Relaxed structures: R-3m RbSmO2(10-14) on Fd-3m Ge(111)

2 cells of RbSmO2(10-14) on 4 of Ge(111), with [1-210] along [1-21]; the film is strained by +3.9% and −3.0% in the plane and −0.3% along its normal. The learned potential PET-MAD placed the film on the substrate, for up to three pairs of terminations. DFT then relaxed up to 6 Å on each side of the interface, with the rest of the substrate held and the rest of the film rigid, and the same atoms of each slab alone.

The interface (56 Ge, 4 H, 28 O, 14 Rb and 14 Sm atoms), relaxed in r2SCAN+rVV10:
116
Lattice="0 6.9296 0 -8.0016 0 0 0 0 53.76" pbc="T T F"
H -5.991 1.156 6.642
H -1.99 1.156 6.642
H -7.991 4.621 6.642
H -3.99 4.621 6.642
Ge -5.992 1.157 8.184
Ge -1.992 1.157 8.184
Ge -7.993 4.622 8.184
Ge -3.992 4.622 8.184
Ge -7.994 2.312 8.963
Ge -3.993 2.312 8.963
Ge -5.993 5.776 8.963
Ge -1.992 5.776 8.963
Ge -7.994 2.311 11.408
Ge -3.993 2.311 11.408
Ge -5.994 5.775 11.408
Ge -1.993 5.775 11.408
Ge -7.995 0.001 12.23
Ge -3.994 0.001 12.23
Ge -5.994 3.465 12.23
Ge -1.994 3.465 12.23
Ge -4.001 0 14.679
Ge 0 0 14.679
Ge -6.001 3.465 14.679
Ge -2 3.465 14.679
Ge -6.001 1.155 15.496
Ge -2 1.155 15.496
Ge -4.001 4.62 15.496
Ge 0 4.62 15.496
Ge -6.001 1.155 17.946
Ge -2 1.155 17.946
Ge -4.001 4.62 17.946
Ge 0 4.62 17.946
Ge -4.001 2.31 18.763
Ge 0 2.31 18.763
Ge -6.001 5.775 18.763
Ge -2 5.775 18.763
Ge -4.001 2.31 21.213
Ge 0 2.31 21.213
Ge -6.001 5.775 21.213
Ge -2 5.775 21.213
Ge -4.001 0 22.029
Ge 0 0 22.029
Ge -6.001 3.465 22.029
Ge -2 3.465 22.029
Ge -7.992 0.011 24.492
Ge -6.005 3.446 24.488
Ge -2.01 3.453 24.476
Ge -4 6.909 24.484
Ge -5.981 1.144 25.319
Ge -2.008 1.142 25.291
Ge -3.998 4.594 25.299
Ge -0.02 4.619 25.258
Ge -7.865 4.537 27.733
Ge -6.018 1.092 27.77
Ge -1.913 1.212 27.774
Ge -4.058 4.596 27.788
Ge -1.95 5.732 28.115
Ge -4.009 2.25 28.666
Ge -7.92 2.292 28.724
Ge -5.987 5.756 28.734
O -4.112 2.303 30.5
Rb -1.308 0.522 31.299
Rb -1.333 4.073 31.259
Sm -5.49 4.12 31.538
Sm -5.483 0.508 31.552
O -3.924 5.774 31.62
O -6.929 2.313 31.888
O -7.041 5.784 31.869
O -5.522 0.588 33.87
O -5.527 4.042 33.867
Sm -7.143 2.315 34.134
Rb -3.033 2.305 34.093
Sm -7.166 5.777 34.169
Rb -3.122 5.769 34.153
O -0.725 0.586 34.347
O -0.726 4.043 34.347
O -7.349 2.369 36.545
O -7.349 5.833 36.545
Rb -4.883 0.554 36.743
Sm -0.881 0.553 36.741
Rb -4.883 4.019 36.743
Sm -0.881 4.018 36.741
O -2.416 2.205 36.938
O -2.416 5.669 36.938
O -1.069 0.636 39.149
O -1.069 4.101 39.149
Rb -6.604 2.287 39.347
Sm -2.602 2.286 39.345
Rb -6.604 5.751 39.347
Sm -2.602 5.751 39.345
O -4.137 0.472 39.542
O -4.137 3.937 39.542
O -2.791 2.369 41.753
O -2.791 5.833 41.753
Sm -4.324 0.553 41.949
Sm -4.324 4.018 41.949
Rb -0.324 0.554 41.951
Rb -0.324 4.019 41.951
O -5.859 2.205 42.146
O -5.859 5.669 42.146
O -4.473 0.521 44.248
O -4.473 3.986 44.248
Sm -5.974 2.251 44.477
Rb -2.099 2.256 44.46
Sm -5.974 5.715 44.477
Rb -2.099 5.721 44.46
O -7.533 0.52 44.637
O -7.533 3.985 44.637
O -6.193 2.247 46.734
O -6.193 5.712 46.734
Sm -7.791 0.519 46.808
Sm -7.791 3.984 46.808
O -1.191 2.25 47.032
O -1.191 5.715 47.032
Rb -3.784 0.517 47.258
Rb -3.784 3.982 47.258

The strained slab of R-3m RbSmO2(10-14) alone (28 O, 14 Rb and 14 Sm atoms), relaxed in r2SCAN+rVV10:
56
Lattice="0 6.9296 0 -8.0016 0 0 0 0 30.24" pbc="T T F"
Rb -1.253 0.597 7.118
Rb -1.261 4.062 7.119
O -3.743 2.33 7.302
O -3.743 5.794 7.302
Sm -5.215 0.597 7.504
Sm -5.217 4.062 7.503
O -6.858 2.33 7.587
O -6.858 5.796 7.587
O -5.46 0.597 9.74
O -5.46 4.062 9.739
Sm -7.099 2.329 9.91
Sm -7.099 5.794 9.91
Rb -2.988 2.327 9.953
Rb -2.989 5.791 9.954
O -0.644 0.597 10.114
O -0.644 4.061 10.114
O -7.259 2.379 12.32
O -7.259 5.844 12.32
Rb -4.792 0.565 12.517
Sm -0.79 0.564 12.515
Rb -4.792 4.029 12.517
Sm -0.79 4.029 12.515
O -2.325 2.215 12.712
O -2.325 5.68 12.712
O -0.979 0.647 14.923
O -0.979 4.111 14.923
Rb -6.514 2.297 15.121
Sm -2.511 2.296 15.119
Rb -6.514 5.762 15.121
Sm -2.511 5.761 15.119
O -4.047 0.483 15.316
O -4.047 3.947 15.316
O -2.7 2.379 17.527
O -2.7 5.844 17.527
Sm -4.233 0.564 17.723
Rb -0.233 0.565 17.725
Sm -4.233 4.029 17.723
Rb -0.233 4.029 17.725
O -5.768 2.215 17.92
O -5.768 5.68 17.92
O -4.382 0.531 20.023
O -4.382 3.996 20.023
Rb -2.008 2.266 20.234
Rb -2.008 5.731 20.234
Sm -5.884 2.261 20.251
Sm -5.884 5.726 20.251
O -7.442 0.53 20.411
O -7.442 3.995 20.411
O -6.103 2.258 22.509
O -6.103 5.723 22.509
Sm -7.701 0.53 22.582
Sm -7.701 3.994 22.582
O -1.1 2.26 22.806
O -1.1 5.725 22.806
Rb -3.693 0.527 23.032
Rb -3.693 3.992 23.032
